Relaxed structures: R-3c Al2O3(0001) on R3m Sb2TeSe2(0001)

3 cells of Al2O3(0001) on 4 of Sb2TeSe2(0001), with [01-10] along [1-210]; the film is strained by +0.0% and +0.0% in the plane and +0.1% along its normal. The learned potential PET-MAD placed the film on the substrate, for up to three pairs of terminations. DFT then relaxed up to 6 Å on each side of the interface, with the rest of the substrate held and the rest of the film rigid, and the same atoms of each slab alone.

The interface (48 Al, 72 O, 24 Sb, 24 Se and 12 Te atoms), relaxed in r2SCAN+rVV10:
180
Lattice="8.227 0 0 -4.1135 7.1247 0 0 0 60.48" pbc="T T F"
Se 0.005 2.375 7.646
Se 4.119 2.375 7.646
Se -2.052 5.937 7.646
Se 2.062 5.937 7.646
Sb 0.002 -0.001 9.142
Sb 4.116 -0.001 9.142
Sb -2.054 3.562 9.142
Sb 2.059 3.562 9.142
Se 2.062 1.19 10.972
Se 6.176 1.19 10.972
Se 0.006 4.752 10.972
Se 4.119 4.752 10.972
Sb 0 2.375 12.821
Sb 4.113 2.375 12.821
Sb -2.057 5.937 12.821
Sb 2.057 5.937 12.821
Te 0 0 14.591
Te 4.114 0 14.591
Te -2.057 3.562 14.591
Te 2.057 3.562 14.591
Se 2.057 1.188 17.579
Se 6.17 1.188 17.579
Se 0 4.75 17.579
Se 4.114 4.75 17.579
Sb 0 2.375 19.086
Sb 4.113 2.375 19.086
Sb -2.057 5.937 19.086
Sb 2.057 5.937 19.086
Se 0 0 20.892
Se 4.114 0 20.892
Se -2.057 3.562 20.892
Se 2.057 3.562 20.892
Sb 2.057 1.188 22.74
Sb 6.17 1.188 22.74
Sb 0 4.75 22.74
Sb 4.114 4.75 22.74
Te 0 2.375 24.509
Te 4.113 2.375 24.509
Te -2.057 5.937 24.509
Te 2.057 5.937 24.509
Se 0 0 27.498
Se 4.114 0 27.498
Se -2.057 3.562 27.498
Se 2.057 3.562 27.498
Sb 2.057 1.188 29.004
Sb 6.17 1.188 29.004
Sb 0 4.75 29.004
Sb 4.114 4.75 29.004
Se -0.008 2.372 30.805
Se 4.059 2.404 30.848
Se 2.078 5.958 30.825
Se -2.059 5.903 30.852
Sb 2.124 3.511 32.621
Sb -2.058 3.655 32.664
Sb 4.052 7.111 32.656
Sb -0.026 7.107 32.757
Te 4.09 4.754 34.445
Te 2.053 1.209 34.454
Te 6.16 1.173 34.454
Te -0.053 4.77 34.479
Al 6.822 0.258 37.204
Al -1.37 4.996 37.239
Al 2.725 2.605 37.333
O 4.174 1.746 37.497
O 1.242 1.814 37.53
O 6.884 1.922 37.544
O 5.38 4.195 37.501
O 2.759 4.291 37.501
O 4.142 6.509 37.494
O 1.254 6.557 37.511
O -1.355 6.673 37.502
O 0.044 4.114 37.555
Al 1.345 0.237 38.4
Al 5.472 2.624 38.405
Al 1.358 4.997 38.411
Al 4.1 0.241 38.662
Al -0.021 2.615 38.692
Al 4.096 5.001 38.652
O 0.081 0.977 39.674
O 2.638 0.982 39.657
O 5.459 1.144 39.668
O -1.487 3.353 39.678
O 4.184 3.363 39.651
O 1.359 3.517 39.67
O 0.08 5.74 39.671
O 2.635 5.725 39.661
O -2.768 5.894 39.657
Al 6.835 0.242 40.527
Al 2.728 2.618 40.538
Al -1.39 4.997 40.53
Al 1.35 0.245 40.996
Al 5.469 2.617 40.997
Al 1.353 4.994 40.999
O 6.837 1.7 41.839
O 1.463 1.89 41.839
O 3.985 1.89 41.838
O 2.723 4.075 41.839
O -0.129 4.265 41.838
O 5.577 4.265 41.839
O -1.39 6.45 41.839
O 1.463 6.64 41.839
O 3.985 6.64 41.838
Al 4.095 0.244 42.678
Al -0.018 2.619 42.678
Al 4.095 4.994 42.678
Al 6.838 0.244 43.161
Al 2.724 2.619 43.161
Al -1.389 4.994 43.161
O 2.834 0.972 44.001
O 5.356 0.973 44
O -0.017 1.162 43.999
O -1.28 3.347 44.001
O 1.243 3.348 44
O 4.097 3.537 43.999
O -2.871 5.723 44
O 2.834 5.721 44.001
O -0.017 5.912 43.999
Al 1.353 0.243 44.839
Al 5.467 2.618 44.839
Al 1.353 4.993 44.839
Al 4.095 0.244 45.321
Al -0.018 2.619 45.321
Al 4.095 4.994 45.321
O 1.352 1.7 46.161
O 4.205 1.89 46.16
O 6.727 1.89 46.159
O 5.465 4.075 46.161
O 0.092 4.265 46.16
O 2.614 4.265 46.159
O 1.352 6.45 46.161
O -1.5 6.64 46.159
O 4.205 6.64 46.16
Al 6.838 0.244 46.999
Al 2.724 2.619 46.999
Al -1.389 4.994 46.999
Al 1.353 0.244 47.482
Al 5.467 2.619 47.482
Al 1.353 4.994 47.482
O -0.128 0.973 48.321
O 5.576 0.972 48.322
O 2.725 1.162 48.321
O 1.462 3.347 48.322
O 3.985 3.348 48.321
O -1.388 3.537 48.321
O -2.651 5.721 48.322
O -0.128 5.723 48.321
O 2.725 5.912 48.321
Al 4.096 0.244 49.167
Al -0.018 2.619 49.167
Al 4.096 4.993 49.167
Al 6.839 0.244 49.623
Al 2.725 2.619 49.623
Al -1.388 4.994 49.623
O 4.094 1.722 50.499
O 1.264 1.882 50.498
O 6.931 1.878 50.499
O -0.019 4.097 50.499
O 2.818 4.253 50.499
O 5.377 4.257 50.498
O 4.094 6.472 50.499
O -1.296 6.627 50.499
O 1.264 6.632 50.498
Al 1.354 0.245 51.499
Al 5.467 2.619 51.499
Al 1.354 4.994 51.499
Al 4.096 0.244 51.764
Al -0.017 2.619 51.764
Al 4.096 4.994 51.764
O 2.685 0.941 52.646
O 0.084 1.049 52.645
O 5.404 1.119 52.645
O -1.429 3.316 52.646
O 4.198 3.424 52.645
O 1.291 3.493 52.645
O 2.685 5.691 52.646
O 0.084 5.798 52.645
O -2.823 5.868 52.645
Al 6.837 0.244 52.838
Al 2.724 2.619 52.838
Al -1.39 4.994 52.838

The strained slab of R-3c Al2O3(0001) alone (48 Al and 72 O atoms), relaxed in r2SCAN+rVV10:
120
Lattice="8.227 0 0 -4.1135 7.1247 0 0 0 28.8" pbc="T T F"
Al 6.827 0.241 6.678
Al 2.714 2.616 6.678
Al -1.4 4.992 6.678
O 4.149 1.742 6.831
O 1.24 1.811 6.831
O 6.866 1.921 6.831
O 0.035 4.118 6.831
O 5.353 4.186 6.831
O 2.753 4.296 6.83
O 4.149 6.492 6.831
O 1.239 6.561 6.831
O -1.36 6.671 6.831
Al 1.343 0.242 7.71
Al 5.456 2.617 7.71
Al 1.343 4.992 7.71
Al 4.085 0.242 7.974
Al -0.029 2.616 7.974
Al 4.085 4.992 7.974
O 0.062 0.979 8.979
O 2.621 0.982 8.979
O 5.458 1.139 8.979
O -1.492 3.357 8.979
O 4.175 3.354 8.979
O 1.344 3.514 8.979
O 0.062 5.728 8.979
O 2.621 5.732 8.979
O -2.769 5.889 8.979
Al 6.827 0.242 9.858
Al 2.714 2.617 9.858
Al -1.4 4.991 9.858
Al 1.343 0.241 10.309
Al 5.456 2.616 10.309
Al 1.343 4.991 10.309
O 6.827 1.698 11.159
O 1.453 1.888 11.159
O 3.975 1.888 11.158
O 2.713 4.073 11.159
O -0.139 4.263 11.158
O 5.566 4.263 11.159
O -1.4 6.448 11.159
O 1.453 6.638 11.159
O 3.975 6.638 11.158
Al 4.085 0.242 11.998
Al -0.028 2.617 11.998
Al 4.085 4.992 11.998
Al 6.828 0.242 12.481
Al 2.714 2.617 12.481
Al -1.399 4.992 12.481
O 2.824 0.969 13.321
O 5.346 0.971 13.32
O -0.027 1.16 13.319
O -1.29 3.344 13.321
O 1.233 3.346 13.32
O 4.087 3.535 13.319
O -2.881 5.721 13.32
O 2.824 5.719 13.321
O -0.027 5.91 13.319
Al 1.343 0.241 14.159
Al 5.457 2.616 14.159
Al 1.343 4.991 14.159
Al 4.085 0.242 14.641
Al -0.028 2.616 14.641
Al 4.085 4.991 14.641
O 1.342 1.698 15.48
O 4.195 1.888 15.48
O 6.717 1.888 15.479
O 5.455 4.073 15.48
O 0.082 4.263 15.48
O 2.604 4.263 15.479
O 1.342 6.448 15.48
O -1.51 6.638 15.479
O 4.195 6.638 15.48
Al 6.828 0.242 16.319
Al 2.714 2.617 16.319
Al -1.399 4.992 16.319
Al 1.343 0.242 16.802
Al 5.457 2.617 16.802
Al 1.343 4.992 16.802
O -0.138 0.971 17.641
O 5.566 0.969 17.642
O 2.715 1.16 17.64
O 1.452 3.344 17.642
O 3.975 3.346 17.641
O -1.398 3.535 17.64
O -2.661 5.719 17.642
O -0.138 5.721 17.641
O 2.715 5.91 17.64
Al 4.086 0.241 18.487
Al -0.028 2.616 18.487
Al 4.086 4.991 18.487
Al 6.829 0.242 18.943
Al 2.715 2.617 18.943
Al -1.398 4.992 18.943
O 4.084 1.72 19.819
O 1.254 1.88 19.818
O 6.921 1.875 19.819
O -0.029 4.095 19.819
O 2.808 4.25 19.819
O 5.367 4.255 19.818
O 4.084 6.47 19.819
O -1.306 6.625 19.819
O 1.254 6.63 19.818
Al 1.344 0.242 20.819
Al 5.457 2.617 20.819
Al 1.344 4.992 20.819
Al 4.086 0.242 21.084
Al -0.027 2.617 21.084
Al 4.086 4.992 21.084
O 2.675 0.939 21.966
O 0.074 1.046 21.965
O 5.394 1.116 21.965
O -1.439 3.314 21.966
O 4.188 3.421 21.965
O 1.281 3.491 21.965
O 2.675 5.689 21.966
O 0.074 5.796 21.965
O -2.833 5.866 21.965
Al 6.827 0.242 22.158
Al 2.714 2.617 22.158
Al -1.4 4.992 22.158
